Relaxed structures from a DFT study of Mn on Zr's site in free-standing monolayer 1T-ZrS2

They can include metastable forms and reference structures, such as a clean host or a free molecule. Learned potentials proposed many of the starting structures, and made any amorphous part.

A slab (MnS72Zr35, charge +2, net moment 3 μB), relaxed in HSE06:
108
Lattice="22.0655 0 0 -11.0328 19.1093 0 0 0 19" pbc="T T F"
S 18.241 4.339 7.944
S 12.878 13.628 7.941
S 7.35 16.983 7.949
S 1.731 0.999 8.018
S 5.572 1.096 7.978
S 16.522 1.102 8.014
S 20.37 1.053 8.043
S 3.734 4.277 7.979
S 7.42 4.284 8.034
S 5.503 13.794 8.037
S 9.215 13.758 8.013
S 3.664 16.979 8.038
S 11.096 17.114 8.04
S 9.189 1.057 8.075
S 12.861 1.076 8.067
S 0.007 4.191 8.061
S 11.053 4.267 8.093
S 14.695 4.277 8.112
S -1.862 7.425 8.121
S 1.829 7.416 8.09
S 5.51 7.429 8.075
S 9.222 7.438 8.092
S 16.533 7.438 8.148
S -3.695 10.606 8.141
S -0.01 10.612 8.11
S 3.661 10.607 8.083
S 7.362 10.6 8.066
S 11.051 10.587 8.11
S 14.709 10.599 8.147
S -5.533 13.784 8.12
S -1.847 13.794 8.11
S 1.819 13.79 8.09
S -7.399 17.02 8.059
S -3.695 16.986 8.089
S -0.016 16.976 8.083
S 12.882 7.437 8.15
Zr 19.98 3.3 9.17
Zr 12.848 15.654 9.167
Zr 18.405 0.007 9.347
Zr 3.759 0.111 9.306
Zr 1.975 3.2 9.307
Zr 9.208 15.935 9.345
Mn 10.985 19.081 9.32
Zr 5.591 3.228 9.435
Zr 7.336 12.758 9.449
Zr 5.527 15.931 9.448
Zr 9.213 3.189 9.505
Zr 12.843 3.182 9.526
Zr 16.452 3.168 9.541
Zr 0.001 6.344 9.511
Zr 3.692 6.409 9.525
Zr 7.369 6.384 9.505
Zr 1.832 9.55 9.525
Zr 9.177 9.531 9.525
Zr -1.822 9.562 9.539
Zr 5.518 9.573 9.493
Zr 3.671 12.742 9.506
Zr 10.97 12.664 9.539
Zr -3.663 12.751 9.538
Zr -5.538 15.938 9.509
Zr -1.846 15.921 9.525
Zr 1.838 15.918 9.506
Zr -3.637 19.102 9.525
Zr 0.017 19.102 9.494
Zr 3.684 19.084 9.45
Zr -3.709 6.442 9.591
Zr 11.035 6.371 9.566
Zr 14.69 6.369 9.604
Zr 12.86 9.537 9.603
Zr 16.543 9.551 9.581
Zr -7.309 12.677 9.589
Zr 0.005 12.742 9.558
S 9.31 18.114 10.705
S 18.466 2.144 10.795
S 3.751 2.166 10.809
S 7.412 14.913 10.849
S 11.09 14.92 10.793
S 7.351 2.136 10.913
S 11.03 2.11 10.947
S 14.712 2.084 10.946
S -1.852 5.159 10.856
S 1.839 5.194 10.88
S 5.526 5.298 10.913
S 7.343 8.497 10.946
S 5.533 11.694 10.918
S 9.161 11.699 10.944
S -7.491 14.926 10.854
S 3.71 14.882 10.911
S -5.616 18.104 10.879
S 1.86 18.053 10.919
S 5.588 18.071 10.85
S 9.178 5.299 10.955
S 12.856 5.284 10.998
S 16.556 5.277 10.982
S 0.004 8.446 10.957
S -3.665 8.489 11.015
S 3.681 8.48 10.951
S 11.004 8.492 10.997
S 14.711 8.494 11.027
S -5.514 11.691 11.015
S -1.842 11.676 10.979
S 1.852 11.67 10.959
S 12.848 11.7 10.98
S -3.717 14.89 10.956
S 0 14.878 10.959
S -1.848 18.057 10.951
S 0.526 1.478 11.059
S -9.489 18.826 11.058

A slab (MnS72Zr35, charge +1, net moment 2 μB), relaxed in HSE06:
108
Lattice="22.0655 0 0 -11.0328 19.1093 0 0 0 19" pbc="T T F"
S 9.191 7.433 8.05
S 1.707 0.991 8.121
S 16.582 1.049 8.061
S 20.356 0.99 8.118
S 5.482 1.05 8.06
S 9.184 1.052 8.063
S 12.882 1.052 8.064
S 0.001 4.245 8.071
S 3.651 4.23 8.059
S 7.347 4.243 8.051
S 11.034 4.242 8.05
S 14.719 4.243 8.052
S 18.416 4.228 8.059
S -1.831 7.428 8.082
S 1.831 7.428 8.081
S 5.503 7.431 8.064
S 12.876 7.433 8.051
S 16.563 7.43 8.064
S -3.673 10.62 8.08
S 0 10.617 8.087
S 3.672 10.621 8.081
S 7.35 10.629 8.064
S 11.033 10.624 8.053
S 14.715 10.63 8.064
S -5.52 13.812 8.08
S -1.84 13.803 8.085
S 1.839 13.803 8.086
S 5.518 13.812 8.082
S 9.199 13.835 8.064
S 12.865 13.836 8.064
S -7.366 16.991 8.075
S -3.69 16.984 8.079
S 0 16.982 8.079
S 3.689 16.984 8.082
S 7.364 16.987 8.076
S 11.03 17.138 8.131
Mn 0 0 9.499
Zr 3.634 0.001 9.502
Zr 7.34 0.001 9.498
Zr 11.033 0 9.499
Zr 14.726 0 9.501
Zr 18.431 0 9.501
Zr -1.816 3.151 9.5
Zr 1.818 3.156 9.5
Zr 5.501 3.178 9.481
Zr 9.189 3.184 9.482
Zr 12.876 3.183 9.484
Zr 16.564 3.178 9.479
Zr -3.669 6.358 9.5
Zr 0.001 6.357 9.521
Zr 3.672 6.36 9.5
Zr 7.352 6.367 9.482
Zr 11.034 6.369 9.478
Zr 14.715 6.367 9.484
Zr -5.516 9.554 9.5
Zr -1.838 9.552 9.517
Zr 1.838 9.552 9.518
Zr 5.517 9.555 9.501
Zr 9.195 9.557 9.483
Zr 12.871 9.558 9.484
Zr -7.362 12.75 9.501
Zr -3.682 12.743 9.515
Zr 0 12.74 9.52
Zr 3.681 12.742 9.518
Zr 7.362 12.749 9.5
Zr 11.032 12.752 9.484
Zr -5.531 15.933 9.518
Zr -1.844 15.927 9.515
Zr 1.843 15.927 9.516
Zr 5.529 15.931 9.521
Zr 9.21 15.955 9.511
Zr 12.85 15.955 9.508
S 0.002 1.972 10.874
S 3.672 2.121 10.929
S 7.346 2.126 10.918
S 11.033 2.128 10.919
S 14.722 2.126 10.92
S 18.398 2.119 10.928
S -1.833 5.276 10.94
S 1.836 5.277 10.941
S 5.516 5.299 10.919
S 9.194 5.306 10.913
S 12.873 5.306 10.914
S 16.553 5.297 10.919
S -3.682 8.48 10.937
S 0.001 8.487 10.95
S 3.683 8.481 10.937
S 7.361 8.488 10.92
S 11.034 8.491 10.914
S 14.707 8.489 10.921
S -5.529 11.68 10.936
S -1.843 11.677 10.949
S 5.53 11.679 10.937
S 9.201 11.68 10.921
S 12.866 11.681 10.921
S -7.38 14.881 10.943
S -3.685 14.867 10.947
S -0.001 14.868 10.948
S 3.685 14.866 10.949
S 7.379 14.878 10.945
S 11.033 14.863 10.935
S -9.326 18.121 10.884
S -5.548 18.06 10.94
S -1.848 18.058 10.934
S 1.848 18.058 10.936
S 5.549 18.06 10.941
S 9.327 18.12 10.882
S 1.842 11.677 10.95

A slab (MnS72Zr35, charge +1, net moment 4 μB), relaxed in HSE06:
108
Lattice="22.0655 0 0 -11.0328 19.1093 0 0 0 19" pbc="T T F"
S 1.931 1.115 7.874
S 5.652 1.112 7.967
S 3.788 4.338 7.968
S 20.256 1.032 8.139
S 9.222 1.065 8.14
S -0.027 4.194 8.096
S 7.474 4.315 8.07
S 18.228 4.321 8.055
S 1.829 7.429 8.141
S 5.532 7.453 8.14
S 12.856 13.627 8.055
S -7.414 16.988 8.094
S -3.684 16.979 8.14
S 11.021 17.026 8.137
S 12.872 1.078 8.18
S 16.542 1.069 8.201
S 11.081 4.278 8.185
S 14.707 4.27 8.23
S -1.873 7.42 8.191
S 16.534 7.431 8.243
S 9.245 7.458 8.184
S -3.701 10.603 8.211
S -0.012 10.614 8.18
S 3.665 10.62 8.173
S 7.369 10.608 8.179
S 11.051 10.602 8.229
S 14.702 10.604 8.243
S -5.543 13.778 8.191
S -1.846 13.792 8.18
S 1.824 13.793 8.193
S 5.499 13.809 8.18
S 9.197 13.791 8.2
S -0.003 16.974 8.173
S 3.676 16.967 8.181
S 7.35 16.984 8.185
S 12.893 7.444 8.257
Zr 3.755 0.147 9.228
Zr 2.005 3.175 9.23
Zr 19.983 3.262 9.251
Zr 12.817 15.677 9.253
Mn 10.96 19.066 9.336
Zr 5.608 3.238 9.41
Zr 7.392 0.002 9.568
Zr 9.222 3.191 9.57
Zr 12.849 3.18 9.637
Zr 0.014 6.324 9.566
Zr 3.697 6.4 9.569
Zr 7.374 6.392 9.57
Zr 1.833 9.542 9.594
Zr 9.178 9.538 9.636
Zr -1.821 9.553 9.604
Zr 5.519 9.575 9.586
Zr 0.001 12.74 9.636
Zr 3.669 12.737 9.624
Zr -3.67 12.755 9.604
Zr 7.339 12.768 9.581
Zr -1.852 15.926 9.593
Zr 1.832 15.919 9.625
Zr 5.519 15.926 9.638
Zr -5.547 15.959 9.565
Zr 0.019 19.102 9.586
Zr 3.694 19.082 9.582
Zr 16.458 3.146 9.667
Zr -3.697 6.427 9.685
Zr 11.043 6.376 9.665
Zr 14.701 6.367 9.711
Zr 12.864 9.549 9.711
Zr 16.544 9.552 9.662
Zr -7.316 12.696 9.686
Zr 10.953 12.682 9.666
Zr 9.192 15.987 9.651
Zr 7.407 19.077 9.652
S 3.773 2.177 10.772
S 7.342 2.151 10.946
S -1.828 5.161 10.93
S 1.864 5.172 10.885
S 5.534 5.282 10.946
S -7.477 14.947 10.93
S -5.622 18.138 10.884
S 0.575 1.502 11.019
S 11.019 2.114 11.04
S 18.478 2.192 10.957
S 9.177 5.299 11.032
S 0.004 8.435 11.017
S 3.676 8.468 11.017
S 7.341 8.486 11.039
S -1.852 11.67 11.047
S 1.83 11.653 11.047
S 5.512 11.669 11.035
S 7.352 14.849 11.05
S -3.726 14.896 11.017
S -0.027 14.868 11.047
S 11.137 14.907 10.957
S 1.829 18.049 11.035
S 9.146 18.02 11.049
S -1.862 18.059 11.017
S -9.44 18.85 11.017
S 14.698 2.094 11.078
S 12.859 5.291 11.105
S 16.564 5.291 11.092
S -3.658 8.493 11.094
S 11.011 8.492 11.105
S 14.723 8.501 11.126
S -5.507 11.696 11.094
S 9.162 11.683 11.077
S 12.863 11.7 11.092
S 3.667 14.857 11.055
S 5.503 18.052 11.05

A slab (MnS72Zr35, charge +1, net moment 2 μB), relaxed in HSE06:
108
Lattice="22.0655 0 0 -11.0328 19.1093 0 0 0 19" pbc="T T F"
S 5.513 1.047 8.003
S 3.677 4.241 7.976
S 7.363 4.244 8.04
S -0.05 4.259 8.013
S -1.863 7.434 8.042
S 1.841 7.441 8.02
S 5.521 7.436 8.042
S 0.004 10.626 8.044
S -7.361 16.945 8.029
S -3.67 16.98 8.046
S 1.688 0.943 8.103
S 16.601 1.049 8.145
S 9.203 1.056 8.062
S 12.898 1.057 8.103
S 11.041 4.243 8.081
S 14.714 4.239 8.107
S 18.36 4.237 8.07
S 9.2 7.433 8.072
S 12.871 7.427 8.09
S 16.535 7.426 8.074
S -3.687 10.615 8.055
S 3.691 10.632 8.061
S 7.366 10.635 8.083
S 11.033 10.619 8.093
S 14.701 10.612 8.075
S -5.524 13.787 8.055
S -1.831 13.804 8.055
S 1.856 13.814 8.076
S 5.541 13.828 8.108
S 9.21 13.838 8.116
S 12.858 13.791 8.071
S 0.019 16.989 8.079
S 3.711 16.998 8.121
S 7.385 17.016 8.165
S 11.036 17.07 8.176
S 20.353 1.005 8.264
Zr 1.847 3.196 9.36
Zr 5.513 3.176 9.441
Zr 0.007 6.389 9.435
Zr 3.679 6.374 9.448
Zr -7.346 19.096 9.407
Zr 9.19 3.182 9.493
Zr 12.862 3.187 9.531
Zr -1.894 3.28 9.503
Zr -3.7 6.409 9.498
Zr 7.352 6.364 9.482
Zr 11.026 6.367 9.516
Zr 14.697 6.371 9.533
Zr 9.194 9.547 9.516
Zr 12.866 9.549 9.523
Zr -5.521 9.563 9.502
Zr -1.833 9.566 9.47
Zr 1.841 9.564 9.471
Zr 5.519 9.554 9.492
Zr -7.347 12.725 9.504
Zr -3.67 12.741 9.483
Zr 0.006 12.744 9.489
Zr 3.682 12.742 9.511
Zr 7.361 12.734 9.535
Zr 11.034 12.728 9.542
Zr -9.167 15.878 9.502
Zr -5.507 15.918 9.465
Zr -1.833 15.92 9.491
Zr 1.845 15.924 9.523
Mn -10.995 19.045 9.501
Zr -3.675 19.101 9.471
Zr 0 19.107 9.513
Zr 14.707 0.001 9.554
Zr 18.376 -0.002 9.636
Zr 16.529 3.188 9.563
Zr 5.525 15.923 9.561
Zr 9.2 15.911 9.599
S -0.012 1.987 10.737
S 3.636 2.115 10.836
S -9.27 18.087 10.828
S 7.319 2.116 10.896
S 11.014 2.121 10.943
S -1.817 5.33 10.931
S 1.823 5.256 10.854
S 5.489 5.285 10.882
S 9.174 5.299 10.929
S -3.666 8.5 10.926
S 0.005 8.485 10.893
S 3.667 8.467 10.9
S 7.342 8.478 10.927
S 14.717 8.5 10.949
S -5.507 11.682 10.931
S -1.835 11.675 10.914
S 1.838 11.668 10.923
S 5.517 11.667 10.943
S -7.34 14.87 10.935
S -3.68 14.864 10.914
S -0.004 14.858 10.934
S -1.86 18.048 10.923
S -5.557 18.053 10.89
S 9.371 18.121 10.9
S 14.703 2.127 10.98
S 18.401 2.172 10.987
S 12.862 5.309 10.959
S 16.561 5.33 10.957
S 11.027 8.487 10.951
S 9.195 11.669 10.961
S 12.887 11.676 10.952
S 11.072 14.849 10.977
S 3.677 14.855 10.964
S 7.369 14.859 11.001
S 1.834 18.047 10.962
S 5.524 18.047 11.024

A slab (MnS72Zr35, net moment 3 μB), relaxed in HSE06:
108
Lattice="22.0655 0 0 -11.0328 19.1093 0 0 0 19" pbc="T T F"
S 5.487 1.048 8.049
S 3.651 4.228 8.049
S 7.352 4.245 8.047
S 1.706 0.985 8.118
S 16.579 1.049 8.069
S 20.352 0.985 8.126
S 9.189 1.052 8.061
S 12.883 1.053 8.07
S -0.003 4.242 8.065
S 11.036 4.244 8.056
S 14.716 4.243 8.059
S 18.41 4.226 8.061
S -1.835 7.425 8.075
S 1.831 7.427 8.072
S 5.506 7.432 8.061
S 9.193 7.436 8.056
S 12.875 7.434 8.059
S 16.559 7.429 8.066
S -3.675 10.618 8.075
S 0 10.616 8.078
S 3.675 10.622 8.078
S 7.353 10.631 8.071
S 11.033 10.624 8.061
S 14.712 10.628 8.067
S -5.52 13.809 8.077
S -1.839 13.801 8.079
S 1.842 13.803 8.085
S 5.52 13.813 8.089
S 9.198 13.834 8.07
S 12.865 13.832 8.064
S -7.361 16.985 8.067
S -3.686 16.981 8.074
S 0.003 16.981 8.079
S 3.689 16.984 8.089
S 7.358 16.988 8.083
S 11.029 17.132 8.127
Mn 0 0 9.499
Zr 3.636 0 9.49
Zr 7.34 0 9.491
Zr 11.033 0 9.5
Zr 14.725 0.001 9.509
Zr 18.429 0 9.509
Zr -1.818 3.148 9.498
Zr 1.818 3.149 9.489
Zr 5.502 3.177 9.468
Zr 9.189 3.183 9.482
Zr 12.876 3.184 9.49
Zr 16.564 3.177 9.487
Zr -3.67 6.357 9.499
Zr -0.001 6.353 9.511
Zr 3.669 6.357 9.49
Zr 7.351 6.367 9.482
Zr 11.033 6.37 9.486
Zr 14.714 6.368 9.49
Zr -1.839 9.55 9.509
Zr 1.837 9.55 9.509
Zr -5.516 9.555 9.5
Zr 5.516 9.555 9.5
Zr 9.195 9.56 9.491
Zr 12.871 9.56 9.491
Zr -3.682 12.742 9.51
Zr 0 12.74 9.514
Zr 3.682 12.742 9.518
Zr -7.363 12.753 9.501
Zr 7.363 12.752 9.51
Zr 11.033 12.757 9.489
Zr -5.531 15.933 9.513
Zr -1.844 15.926 9.51
Zr 1.843 15.927 9.518
Zr 5.53 15.933 9.531
Zr -9.216 15.961 9.501
Zr 9.214 15.961 9.51
S 0.003 1.977 10.872
S 3.674 2.122 10.916
S 7.343 2.126 10.911
S 11.03 2.128 10.922
S 14.719 2.128 10.926
S 18.394 2.124 10.932
S -1.832 5.278 10.936
S 1.835 5.276 10.93
S 5.512 5.297 10.91
S 9.191 5.307 10.915
S 12.872 5.308 10.921
S 16.553 5.301 10.923
S -3.68 8.482 10.932
S 0 8.486 10.939
S 3.679 8.478 10.929
S 7.357 8.488 10.922
S 11.033 8.493 10.921
S 14.708 8.492 10.925
S -5.527 11.681 10.933
S -1.843 11.675 10.941
S 1.839 11.674 10.944
S 5.527 11.678 10.939
S 9.202 11.683 10.928
S 12.867 11.685 10.925
S -7.378 14.884 10.938
S -3.684 14.866 10.941
S -0.003 14.865 10.944
S 11.036 14.868 10.934
S -9.319 18.125 10.873
S -5.547 18.061 10.931
S -1.851 18.057 10.93
S 1.844 18.057 10.939
S 9.326 18.125 10.882
S 3.681 14.865 10.953
S 7.381 14.882 10.951
S 5.546 18.061 10.95

A slab (MnS72Zr35, net moment 5 μB), relaxed in HSE06:
108
Lattice="22.0655 0 0 -11.0328 19.1093 0 0 0 19" pbc="T T F"
S 20.147 1.12 7.903
S 2.002 1.156 7.903
S 11.043 16.888 7.902
S 5.605 1.091 8.044
S 3.748 4.309 8.044
S 18.249 4.349 8.021
S 12.891 13.629 8.021
S 7.312 16.961 8
S 9.202 1.06 8.134
S 12.844 1.077 8.128
S 16.484 1.097 8.073
S 0.026 4.209 8.119
S 7.457 4.306 8.076
S 11.066 4.274 8.15
S 5.519 7.439 8.135
S 7.355 10.585 8.128
S 9.192 13.727 8.073
S 5.479 13.783 8.102
S -7.374 17.027 8.118
S 3.643 16.962 8.102
S 14.698 4.283 8.169
S -1.86 7.426 8.205
S 1.823 7.421 8.163
S 9.235 7.447 8.15
S 12.893 7.444 8.215
S 16.545 7.439 8.228
S -3.691 10.608 8.223
S -0.015 10.608 8.194
S 3.652 10.603 8.155
S 11.058 10.588 8.169
S 14.715 10.609 8.228
S -5.531 13.786 8.205
S -1.853 13.792 8.194
S 1.807 13.783 8.168
S -3.694 16.978 8.163
S -0.024 16.97 8.155
Mn 10.996 19.088 9.077
Zr 20.013 3.225 9.186
Zr 12.8 15.719 9.185
Zr 3.68 0.119 9.416
Zr 1.943 3.128 9.416
Zr 5.564 3.212 9.425
Zr 9.215 15.998 9.418
Zr 7.429 19.09 9.418
Zr 7.342 12.773 9.504
Zr 5.526 15.93 9.528
Zr 3.7 19.081 9.504
Zr 7.365 0.016 9.583
Zr 16.47 3.143 9.576
Zr 9.204 3.188 9.56
Zr 12.847 3.176 9.581
Zr 0.011 6.314 9.6
Zr 3.696 6.37 9.583
Zr 7.363 6.377 9.56
Zr 11.041 6.375 9.622
Zr -1.822 9.549 9.626
Zr 1.837 9.531 9.607
Zr 9.174 9.538 9.581
Zr 5.516 9.567 9.566
Zr -0.001 12.739 9.639
Zr 3.671 12.735 9.585
Zr 10.957 12.692 9.576
Zr -3.674 12.757 9.626
Zr -1.86 15.935 9.607
Zr 1.832 15.921 9.585
Zr -5.559 15.961 9.6
Zr 0.01 19.103 9.566
Zr -3.685 6.407 9.68
Zr 14.705 6.365 9.667
Zr 12.864 9.553 9.667
Zr 16.542 9.551 9.654
Zr -7.327 12.715 9.679
S 18.479 2.138 10.846
S 11.091 14.934 10.846
S 9.175 18.037 10.802
S 3.818 2.204 10.891
S -1.846 5.14 10.921
S -7.504 14.941 10.92
S 7.382 14.879 10.91
S 5.544 18.063 10.91
S 0.593 1.552 11.045
S 11.037 2.119 11.011
S 14.715 2.088 11.003
S 7.364 2.155 10.965
S 1.857 5.222 10.959
S 5.548 5.3 10.965
S 9.188 5.305 11.013
S 16.551 5.263 11.049
S 0.005 8.445 11.041
S 3.689 8.479 11.019
S 7.353 8.498 11.011
S 1.845 11.665 11.038
S 5.526 11.684 10.988
S 9.166 11.699 11.003
S 12.834 11.702 11.049
S -3.717 14.892 11.041
S -0.008 14.875 11.038
S 3.694 14.872 10.989
S -5.582 18.106 10.959
S -1.845 18.065 11.019
S 1.849 18.053 10.988
S -9.392 18.846 11.044
S 12.86 5.285 11.059
S -3.669 8.484 11.094
S 11.008 8.495 11.059
S 14.709 8.492 11.098
S -5.52 11.69 11.094
S -1.847 11.673 11.064

A slab (MnS72Zr35, charge -1, net moment 4 μB), relaxed in HSE06:
108
Lattice="22.0655 0 0 -11.0328 19.1093 0 0 0 19" pbc="T T F"
S 1.901 1.098 7.873
S 5.575 1.07 7.959
S 9.215 1.053 8.041
S 11.058 4.249 8.042
S -0.046 4.252 8.009
S 3.714 4.293 7.96
S 7.389 4.266 7.999
S 5.519 7.453 8.042
S 9.209 7.451 8.042
S -7.373 16.943 8.006
S 12.889 1.05 8.08
S 16.599 1.013 8.148
S 14.73 4.234 8.069
S 18.401 4.214 8.076
S -1.84 7.428 8.07
S 1.829 7.441 8.053
S 12.886 7.439 8.054
S 16.564 7.428 8.068
S -3.675 10.617 8.077
S -0.006 10.618 8.084
S 3.672 10.631 8.086
S 7.354 10.637 8.081
S 11.032 10.638 8.069
S 14.715 10.63 8.067
S -5.52 13.802 8.068
S -1.839 13.795 8.083
S 1.839 13.801 8.11
S 5.508 13.822 8.132
S 12.85 13.828 8.074
S 9.176 13.867 8.147
S -3.674 16.973 8.051
S 0.01 16.974 8.085
S 3.692 16.969 8.132
S 20.278 0.947 8.18
S 7.355 16.986 8.209
S 10.959 17.088 8.179
Zr 3.628 0.042 9.294
Zr 1.85 3.118 9.296
Zr 5.517 3.186 9.393
Mn 0.001 0 9.5
Zr 7.336 -0.001 9.467
Zr 11.033 0 9.501
Zr 14.73 0.001 9.534
Zr -1.785 3.091 9.501
Zr 9.199 3.184 9.451
Zr 12.884 3.183 9.496
Zr 16.577 3.162 9.506
Zr -3.656 6.333 9.502
Zr 0.008 6.332 9.497
Zr 3.667 6.353 9.468
Zr 7.357 6.374 9.451
Zr 11.041 6.374 9.474
Zr 14.727 6.367 9.487
Zr -1.843 9.538 9.515
Zr 1.834 9.542 9.506
Zr -5.516 9.555 9.501
Zr 5.517 9.555 9.501
Zr 9.199 9.567 9.496
Zr 12.876 9.572 9.487
Zr -3.693 12.743 9.514
Zr -0.007 12.735 9.528
Zr -7.376 12.777 9.5
Zr 7.366 12.756 9.534
Zr 11.026 12.777 9.505
Zr -5.544 15.948 9.495
Zr -1.851 15.926 9.505
Zr -9.247 16.018 9.499
Zr 3.677 12.735 9.551
Zr 1.834 15.926 9.551
Zr 5.515 15.923 9.608
Zr 9.183 15.992 9.705
Zr 7.406 19.067 9.706
S 0.075 2.021 10.822
S 3.678 2.123 10.791
S -9.244 18.163 10.82
S 7.342 2.141 10.87
S 11.023 2.136 10.916
S 14.708 2.137 10.95
S 1.857 5.242 10.855
S -1.817 5.281 10.927
S 5.526 5.287 10.87
S 9.194 5.308 10.892
S 12.873 5.315 10.918
S 16.553 5.307 10.933
S -3.682 8.479 10.935
S 0.001 8.471 10.933
S 3.68 8.472 10.922
S 7.362 8.478 10.917
S 11.039 8.491 10.918
S 14.708 8.492 10.925
S -5.531 11.682 10.934
S -1.853 11.67 10.948
S 9.205 11.669 10.949
S 12.874 11.682 10.932
S -7.368 14.896 10.924
S -3.696 14.875 10.932
S -5.565 18.096 10.853
S -1.856 18.06 10.921
S 18.407 2.166 10.994
S 1.825 11.658 10.96
S 5.514 11.656 10.96
S 3.644 14.844 11.003
S 7.32 14.817 11.041
S -0.024 14.86 10.959
S 11.08 14.858 10.992
S 5.459 18.04 11.042
S 1.818 18.057 10.96
S 9.133 18.011 11.127

A slab (MnS72Zr35, charge -1, net moment 4 μB), relaxed in HSE06:
108
Lattice="22.0655 0 0 -11.0328 19.1093 0 0 0 19" pbc="T T F"
S 1.899 1.098 7.867
S 5.575 1.068 7.948
S 3.712 4.294 7.95
S 9.219 1.051 8.036
S 11.061 4.248 8.037
S -0.05 4.252 8.006
S 7.391 4.267 7.987
S 1.827 7.444 8.05
S 12.888 7.439 8.05
S 5.519 7.457 8.035
S 9.21 7.453 8.035
S -7.376 16.941 8.001
S -3.671 16.971 8.046
S 12.893 1.047 8.086
S 14.731 4.232 8.071
S 18.399 4.213 8.08
S -1.841 7.428 8.07
S 16.565 7.427 8.067
S -3.674 10.617 8.075
S -0.005 10.62 8.087
S 3.671 10.635 8.089
S 7.352 10.642 8.081
S 11.031 10.64 8.065
S 14.716 10.63 8.063
S -5.519 13.8 8.064
S -1.837 13.794 8.085
S 1.84 13.803 8.119
S 5.506 13.825 8.142
S 12.848 13.829 8.073
S 0.014 16.972 8.09
S 3.692 16.968 8.145
S 20.271 0.946 8.182
S 16.597 1.011 8.158
S 9.173 13.868 8.151
S 7.351 16.986 8.22
S 10.954 17.09 8.184
Zr 3.629 0.044 9.285
Zr 1.853 3.119 9.287
Zr 5.52 3.187 9.379
Zr 9.199 3.184 9.443
Zr 7.357 6.376 9.441
Zr 7.337 -0.002 9.458
Zr 11.033 0 9.503
Zr 14.728 0.002 9.547
Mn 22.063 -0.001 9.503
Zr -1.784 3.089 9.502
Zr 12.885 3.184 9.498
Zr 16.578 3.161 9.513
Zr -3.655 6.332 9.502
Zr 0.007 6.331 9.494
Zr 3.667 6.355 9.46
Zr 11.041 6.375 9.467
Zr 14.727 6.367 9.486
Zr -1.843 9.538 9.516
Zr 1.833 9.542 9.508
Zr -5.516 9.555 9.498
Zr 5.516 9.555 9.499
Zr 9.2 9.567 9.492
Zr 12.876 9.572 9.482
Zr -3.694 12.743 9.512
Zr -0.008 12.735 9.534
Zr -7.377 12.777 9.495
Zr 7.366 12.755 9.541
Zr 11.026 12.779 9.504
Zr -5.545 15.949 9.489
Zr -1.852 15.926 9.505
Zr -9.248 16.021 9.499
Zr 3.676 12.734 9.56
Zr 1.833 15.926 9.561
Zr 5.513 15.922 9.623
Zr 9.18 15.99 9.712
Zr 7.404 19.066 9.716
S 0.079 2.02 10.817
S 3.681 2.124 10.781
S 1.859 5.241 10.849
S -5.565 18.098 10.844
S -9.238 18.163 10.819
S 7.34 2.142 10.859
S 11.019 2.138 10.914
S -1.815 5.282 10.926
S 5.527 5.286 10.859
S 9.193 5.308 10.882
S 12.871 5.317 10.916
S 16.552 5.31 10.935
S -3.683 8.48 10.934
S 0.001 8.47 10.933
S 3.681 8.468 10.919
S 7.362 8.475 10.911
S 11.039 8.49 10.912
S 14.707 8.493 10.922
S -5.532 11.682 10.931
S -1.856 11.669 10.949
S 9.206 11.666 10.95
S 12.875 11.681 10.928
S -7.366 14.896 10.92
S -3.699 14.876 10.93
S -1.86 18.062 10.919
S 14.705 2.14 10.957
S 18.409 2.169 11
S 1.823 11.656 10.966
S 5.515 11.652 10.966
S 3.642 14.842 11.015
S -0.028 14.86 10.965
S 11.083 14.857 10.994
S 1.814 18.058 10.969
S 7.322 14.815 11.051
S 5.459 18.041 11.054
S 9.136 18.012 11.133
